Relaxed structures: Pn-3m Ag2O(110) on I-42d CuAlSe2(110)

3 cells of Ag2O(110) on 2 of CuAlSe2(110), with [1-11] along [1-10]; the film is strained by −3.7% and −4.9% in the plane and +8.0% along its normal. The learned potential PET-MAD placed the film on the substrate, for up to three pairs of terminations. DFT then relaxed up to 6 Å on each side of the interface, with the rest of the substrate held and the rest of the film rigid, and the same atoms of each slab alone.

The interface (84 Ag, 24 Al, 24 Cu, 42 O and 48 Se atoms), relaxed in r2SCAN+rVV10:
222
Lattice="4.59 6.4109 0 -8.9543 6.4109 0 0 0 60.48" pbc="T T F"
Se -3.34 2.434 6.675
Se -5.522 8.845 6.675
Se -7.859 5.699 7.071
Se -1.087 5.699 7.071
Cu -1.486 3.404 7.682
Al -5.881 6.84 7.715
Al 0.891 6.84 7.715
Cu -3.668 9.815 7.682
Cu -6.414 9.324 8.818
Cu 0.358 9.324 8.818
Se -4.434 5.476 9.008
Se 2.338 5.476 9.008
Al -2.228 6.397 9.023
Al 4.544 6.397 9.023
Se 0.108 2.388 9.079
Se -2.075 8.799 9.079
Cu -5.559 6.386 10.931
Cu 1.213 6.386 10.931
Se -3.317 2.397 11.012
Al -1.056 3.22 10.989
Se -1.074 5.612 11.004
Se -5.499 8.808 11.012
Al -3.239 9.631 10.989
Se -3.256 12.023 11.004
Cu 0 0 12.967
Se 0.033 2.411 12.959
Al -4.477 3.205 12.967
Al 2.295 3.205 12.967
Se -4.454 5.603 12.975
Se 2.318 5.603 12.975
Cu -2.182 6.411 12.967
Se -2.149 8.822 12.959
Cu -1.091 3.205 14.938
Se -7.83 5.616 14.946
Se -1.058 5.616 14.946
Al -5.568 6.411 14.938
Al 1.204 6.411 14.938
Se -5.545 8.809 14.93
Se 1.227 8.809 14.93
Cu -3.273 9.616 14.938
Al 0 0 16.909
Se 0.023 2.397 16.917
Cu -4.477 3.206 16.909
Cu 2.295 3.205 16.909
Se -4.444 5.616 16.901
Se 2.328 5.616 16.901
Al -2.182 6.411 16.909
Se -2.159 8.809 16.917
Se -3.353 2.411 18.889
Al -1.091 3.205 18.881
Se -1.068 5.603 18.872
Cu -5.568 6.411 18.881
Cu 1.204 6.411 18.881
Se -5.535 8.822 18.889
Al -3.273 9.616 18.881
Se -3.25 12.014 18.872
Se 0.033 2.411 20.844
Se -2.149 8.822 20.844
Cu 0 0 20.852
Al -4.477 3.206 20.852
Al 2.295 3.205 20.852
Se -4.454 5.603 20.86
Se 2.318 5.603 20.86
Cu -2.182 6.411 20.852
Cu -1.091 3.205 22.823
Se -7.83 5.616 22.831
Se -1.058 5.616 22.831
Al -5.568 6.411 22.823
Al 1.204 6.411 22.823
Se -5.545 8.809 22.815
Se 1.227 8.809 22.815
Cu -3.273 9.616 22.823
Se -4.42 5.566 24.747
Se 0.003 2.39 24.8
Cu 2.273 3.186 24.8
Se 2.342 5.593 24.784
Al -8.937 6.404 24.814
Al -2.183 6.433 24.775
Se -2.18 8.832 24.813
Cu 0.113 9.559 24.827
Se -1.053 5.578 26.703
Cu -5.427 6.444 26.713
Al -1.149 3.168 26.762
Se -7.781 5.638 26.789
Cu 1.237 6.372 26.768
Se -5.56 8.829 26.794
Se 1.187 8.771 26.837
Al -3.306 9.629 26.801
Cu -2.762 6.619 27.937
Cu 4.266 6.564 28.442
Se -0.025 2.503 28.76
Se 2.21 5.449 28.762
Se -4.687 5.514 28.789
Se -2.271 8.793 28.773
Al 0.044 9.543 28.846
Al -6.577 9.485 28.894
Ag 2.381 7.587 30.226
Ag -2.563 5.495 30.258
O -6.023 8.819 30.369
O 0.696 9.075 30.367
Ag -6.519 5.385 30.662
Ag -3.737 8.067 31.067
Ag 1.331 5.19 31.338
O -3.571 10.402 31.294
Ag 1.171 1.645 31.371
O -0.871 5.644 31.574
Ag -4.655 12.143 31.718
Ag -0.492 7.897 31.829
O -4.637 6.269 31.964
O -0.852 1.403 32.087
Ag -1.026 3.567 32.151
Ag -4.133 4.104 32.198
Ag -5.834 9.644 32.446
Ag -2.458 9.954 32.977
Ag -2.255 6.213 33.132
Ag -6.211 6.575 33.263
Ag 2.259 7.059 33.341
O -1.703 3.197 34.551
O -5.988 9.976 34.581
O -7.776 6.629 34.657
Ag -0.211 8.018 34.707
O -1.303 9.745 34.689
Ag -4.583 11.501 34.717
Ag -0.305 4.726 34.784
O 0.984 6.344 34.797
O -3.441 6.709 34.796
Ag -0.144 1.823 34.88
Ag -4.619 8.411 34.85
Ag -4.541 4.924 34.957
Ag -2.382 3.348 36.489
Ag 2.133 3.348 36.489
Ag -6.852 6.545 36.486
Ag -2.337 6.545 36.486
Ag 2.177 6.545 36.486
Ag -2.306 9.758 36.489
Ag -0.143 1.744 38.293
O -3.362 3.332 38.295
O 1.153 3.332 38.295
Ag -4.617 4.951 38.295
Ag -0.103 4.951 38.295
O -5.876 6.566 38.293
O -1.361 6.566 38.293
O 3.153 6.566 38.293
Ag -4.583 8.155 38.293
Ag -0.068 8.155 38.293
O -3.287 9.743 38.295
Ag -4.542 11.361 38.295
Ag -2.375 3.339 40.096
Ag 2.14 3.339 40.096
Ag -6.859 6.553 40.099
Ag -2.344 6.553 40.099
Ag 2.171 6.553 40.099
Ag -2.3 9.75 40.096
Ag -0.14 1.745 41.906
O -1.399 3.361 41.904
Ag -4.62 4.95 41.903
Ag -0.106 4.95 41.903
O -7.839 6.537 41.905
O -3.324 6.537 41.905
O 1.19 6.537 41.905
Ag -4.58 8.156 41.906
Ag -0.065 8.156 41.906
O -5.838 9.772 41.904
O -1.324 9.772 41.904
Ag -4.545 11.361 41.903
Ag -2.382 3.348 43.709
Ag 2.133 3.348 43.709
Ag -6.852 6.545 43.706
Ag -2.337 6.545 43.706
Ag 2.177 6.545 43.706
Ag -2.306 9.758 43.709
Ag -0.143 1.744 45.514
O -3.362 3.332 45.515
O 1.153 3.332 45.515
Ag -4.617 4.951 45.516
Ag -0.103 4.951 45.516
O -5.876 6.566 45.514
O -1.361 6.566 45.514
O 3.153 6.566 45.514
Ag -4.583 8.155 45.514
Ag -0.068 8.155 45.514
O -3.287 9.743 45.515
Ag -4.542 11.361 45.516
Ag -2.375 3.339 47.316
Ag 2.14 3.339 47.316
Ag -6.859 6.553 47.319
Ag -2.344 6.553 47.319
Ag 2.171 6.553 47.319
Ag -2.3 9.75 47.316
Ag -0.122 1.745 49.122
O -1.407 3.357 49.135
Ag -4.593 4.934 49.134
Ag -0.078 4.934 49.134
O -7.806 6.532 49.141
O -3.291 6.532 49.141
O 1.223 6.532 49.141
Ag -4.561 8.156 49.122
Ag -0.047 8.156 49.122
O -5.846 9.768 49.135
O -1.331 9.768 49.135
Ag -4.518 11.345 49.134
Ag -6.612 6.564 50.832
Ag -2.098 6.564 50.832
Ag 2.417 6.564 50.832
Ag -2.284 3.348 51.018
Ag 2.231 3.348 51.018
Ag -2.208 9.759 51.018
Ag -0.034 1.895 52.562
Ag -4.53 4.82 52.55
Ag -0.015 4.82 52.55
O -5.599 6.579 52.65
O -1.084 6.579 52.65
O 3.431 6.579 52.65
Ag -4.473 8.306 52.562
Ag 0.041 8.306 52.562
Ag -4.454 11.231 52.55
O -3.151 3.351 52.878
O 1.363 3.351 52.878
O -3.076 9.762 52.878
Ag -7.414 6.524 53.792
Ag -2.9 6.524 53.792
Ag 1.615 6.524 53.792

The strained slab of Pn-3m Ag2O(110) alone (84 Ag and 42 O atoms), relaxed in r2SCAN+rVV10:
126
Lattice="4.59 6.4109 0 -8.9543 6.4109 0 0 0 38.4" pbc="T T F"
O -4.011 3.201 7.239
Ag -2.744 4.75 7.797
Ag 2.03 8.221 7.786
Ag -0.756 8.169 8.037
Ag -1.912 10.896 8.019
O 1.716 3.441 8.243
O -3.574 9.556 8.212
O -1.353 6.205 8.397
O 3.491 6.839 8.374
Ag 0.402 1.873 8.475
Ag 0.275 4.892 8.475
Ag -4.736 11.286 8.465
Ag -4.427 7.719 8.6
O -5.014 5.759 8.819
Ag -4.372 3.699 9.818
Ag -1.607 3.29 9.885
Ag 2.352 3.38 10.184
Ag 2.484 6.66 10.212
Ag -2.735 9.424 10.212
Ag -6.422 6.322 10.281
Ag -2.264 6.316 10.275
O -7.744 6.602 11.886
O 1.262 6.572 11.906
Ag -0.079 8.129 11.925
O -1.469 9.65 11.933
Ag -0.071 1.8 12.021
O -1.392 3.394 12.036
Ag -0.048 4.969 12.023
O -3.402 6.428 12.022
Ag -4.458 11.41 11.969
Ag -4.603 8.108 12.076
O -5.763 9.812 12.076
Ag -4.729 4.844 12.296
Ag -2.44 3.328 13.791
Ag 2.075 3.328 13.791
Ag -6.91 6.525 13.788
Ag -2.395 6.525 13.788
Ag 2.119 6.525 13.788
Ag -2.364 9.739 13.791
Ag -0.201 1.725 15.595
O -3.42 3.312 15.597
O 1.095 3.312 15.597
Ag -4.675 4.931 15.598
Ag -0.161 4.931 15.598
O -5.934 6.547 15.596
O -1.419 6.547 15.596
O 3.095 6.547 15.596
Ag -4.641 8.136 15.595
Ag -0.126 8.136 15.595
O -3.345 9.723 15.597
Ag -4.6 11.342 15.598
Ag -2.433 3.32 17.398
Ag 2.082 3.32 17.398
Ag -6.917 6.534 17.401
Ag -2.402 6.534 17.401
Ag 2.113 6.534 17.401
Ag -2.358 9.731 17.398
Ag -0.198 1.726 19.208
O -1.457 3.341 19.206
Ag -4.678 4.93 19.206
Ag -0.164 4.93 19.206
O -7.897 6.518 19.207
O -3.382 6.518 19.207
O 1.132 6.518 19.207
Ag -4.638 8.137 19.208
Ag -0.123 8.137 19.208
O -5.896 9.752 19.206
O -1.382 9.752 19.206
Ag -4.603 11.341 19.206
Ag -2.44 3.328 21.011
Ag 2.075 3.328 21.011
Ag -6.91 6.525 21.009
Ag -2.395 6.525 21.009
Ag 2.119 6.525 21.009
Ag -2.364 9.739 21.011
Ag -0.201 1.725 22.816
O -3.42 3.312 22.817
O 1.095 3.312 22.817
Ag -4.675 4.931 22.818
Ag -0.161 4.931 22.818
O -5.934 6.547 22.816
O -1.419 6.547 22.816
O 3.095 6.547 22.816
Ag -4.641 8.136 22.816
Ag -0.126 8.136 22.816
O -3.345 9.723 22.817
Ag -4.6 11.342 22.818
Ag -2.433 3.32 24.619
Ag 2.082 3.32 24.619
Ag -6.917 6.534 24.621
Ag -2.402 6.534 24.621
Ag 2.113 6.534 24.621
Ag -2.358 9.731 24.619
Ag -0.18 1.726 26.424
O -1.465 3.337 26.438
Ag -4.651 4.915 26.436
Ag -0.136 4.915 26.436
O -7.864 6.513 26.443
O -3.349 6.513 26.443
O 1.165 6.513 26.443
Ag -4.619 8.137 26.424
Ag -0.105 8.137 26.424
O -5.904 9.748 26.438
O -1.389 9.748 26.438
Ag -4.576 11.326 26.436
Ag -6.67 6.545 28.134
Ag -2.156 6.545 28.134
Ag 2.359 6.545 28.134
Ag -2.342 3.329 28.321
Ag 2.173 3.329 28.321
Ag -2.266 9.74 28.321
Ag -0.092 1.875 29.864
Ag -4.588 4.8 29.852
Ag -0.073 4.8 29.852
Ag -4.531 8.286 29.864
Ag -0.017 8.286 29.864
Ag -4.512 11.211 29.852
O -5.657 6.56 29.952
O -1.142 6.56 29.952
O 3.373 6.56 29.952
O -3.209 3.331 30.18
O 1.305 3.331 30.18
O -3.134 9.742 30.18
Ag -7.472 6.505 31.094
Ag -2.958 6.505 31.094
Ag 1.557 6.505 31.094
